Relaxed surfaces of AsFeCo (F-43m)

Miller indices refer to the conventional cell with roughly a = 5.5 Å. A slab's termination, or an adsorbate's site, needn't be the most stable one. Unless it was free, the lattice is the bulk crystal's, which may come from another functional.

A (111) slab (4 As, 4 Co and 4 Fe atoms, net moment 16 μB), relaxed in r2SCAN with the first 6 atoms held:
12
Lattice="3.8834 0 0 -1.9417 3.3631 0 0 0 25.2376" pbc="T T F"
Fe 1.942 1.121 10.241
Co 0 0 11.033
As 0 2.242 11.826
Fe 0 0 13.412
Co 0 2.242 14.204
As 1.942 1.121 14.997
Fe 0 2.242 7.176
Co 1.942 1.121 7.886
As 0 0 8.596
Fe 0 2.242 16.603
Co 1.942 1.121 17.356
As 0 0 18.04

A (311) slab (7 As, 7 Co and 7 Fe atoms, net moment 29.4 μB), relaxed in r2SCAN with the first 7 atoms held:
21
Lattice="3.8834 0 0 -1.9417 6.4398 0 0 0 25.3171" pbc="T T F"
As 0 3.513 11.21
Co 0 1.171 11.624
Fe 1.942 5.269 12.038
As 1.942 0.585 12.866
Co 0 4.684 13.28
Fe 0 2.342 13.693
As 1.942 4.098 14.521
As 1.942 3.103 7.62
Co 1.942 0.784 8.345
Fe 0 4.72 8.572
Fe 0 2.334 8.935
As 1.942 6.351 9.456
Co 1.942 4.032 9.899
Fe 1.942 1.73 10.438
Co 1.942 1.745 14.909
Fe 0 5.84 15.389
As 0 1.135 16.159
Co 1.942 5.258 16.62
Fe 1.942 2.912 16.999
As 0 4.626 17.78
Co 0 2.32 18.163

A (211) slab (10 As, 10 Co and 10 Fe atoms, net moment 41 μB), relaxed in r2SCAN with the first 9 atoms held:
30
Lattice="3.8834 0 0 0 9.5123 0 0 0 25.3503" pbc="T T F"
Co 0 0.793 11.554
As 0 3.171 11.554
Fe 0 7.927 11.554
As 1.942 0 12.675
Fe 1.942 4.756 12.675
Co 1.942 7.134 12.675
Fe 0 1.585 13.796
Co 0 3.963 13.796
As 0 6.342 13.796
As 1.942 3.35 7.965
Co 1.942 0.925 8.27
Fe 1.942 7.924 8.304
Fe 0 2.389 9.117
Fe 0 4.815 9.101
As 0 9.456 9.197
Co 0 7.153 9.346
Co 1.942 3.91 10.35
As 1.942 6.275 10.393
Fe 1.942 1.547 10.484
Co 1.942 0.79 14.892
As 1.942 3.168 14.91
Fe 1.942 7.927 14.931
Co 0 7.101 16.023
As 0 9.47 16.01
Fe 0 4.737 16.078
As 1.942 6.302 17.032
Fe 1.942 1.581 17.144
Co 1.942 3.958 17.152
Co 0 0.787 18.178
As 0 3.124 18.212

A (110) slab (6 As, 6 Co and 6 Fe atoms, net moment 24 μB), relaxed in r2SCAN:
18
Lattice="3.8834 0 0 0 5.4919 0 0 0 23.8484" pbc="T T F"
Co 1.942 1.381 7.141
Fe 0 2.823 7.065
As 0 5.476 7.056
Fe 1.942 0.002 8.982
As 1.942 2.743 9.026
Co 0 4.098 9.034
Co 1.942 1.359 10.968
Fe 0 2.724 10.955
As 0 5.481 10.95
As 1.942 2.735 12.898
Co 0 4.105 12.881
Fe 1.942 5.47 12.893
Co 1.942 1.352 14.815
As 0 5.489 14.822
Fe 0 2.748 14.866
Co 0 4.127 16.708
Fe 1.942 0.077 16.784
As 1.942 2.73 16.792

A (331) slab (9 As, 9 Co and 9 Fe atoms, net moment 36 μB), relaxed in r2SCAN with the first 9 atoms held:
27
Lattice="3.8834 0 0 1.9417 8.4636 0 0 0 24.8494" pbc="T T F"
Fe 3.883 3.564 10.85
Co 1.942 2.227 11.165
As 3.883 0.891 11.48
Fe 1.942 6.682 12.11
Co 3.883 5.345 12.425
As 1.942 4.009 12.74
Fe 1.942 1.336 13.37
Co 0 0 13.685
As 3.883 7.127 14
Co 1.943 1.254 7.391
Fe 3.884 2.488 7.412
As 1.943 8.337 7.68
Fe 1.942 5.829 8.303
Co 3.884 4.494 8.694
As 1.942 3.187 8.913
Fe 1.942 0.444 9.563
Co 1.942 7.564 9.939
As 3.884 6.252 10.228
Fe 3.883 4.514 14.68
Co 1.941 3.136 14.903
As 3.883 1.818 15.193
Fe 1.941 7.567 15.945
Co 3.883 6.255 16.289
As 1.941 4.873 16.522
Fe 1.941 2.364 17.114
Co 3.883 0.981 17.314
As 3.883 8.244 17.663
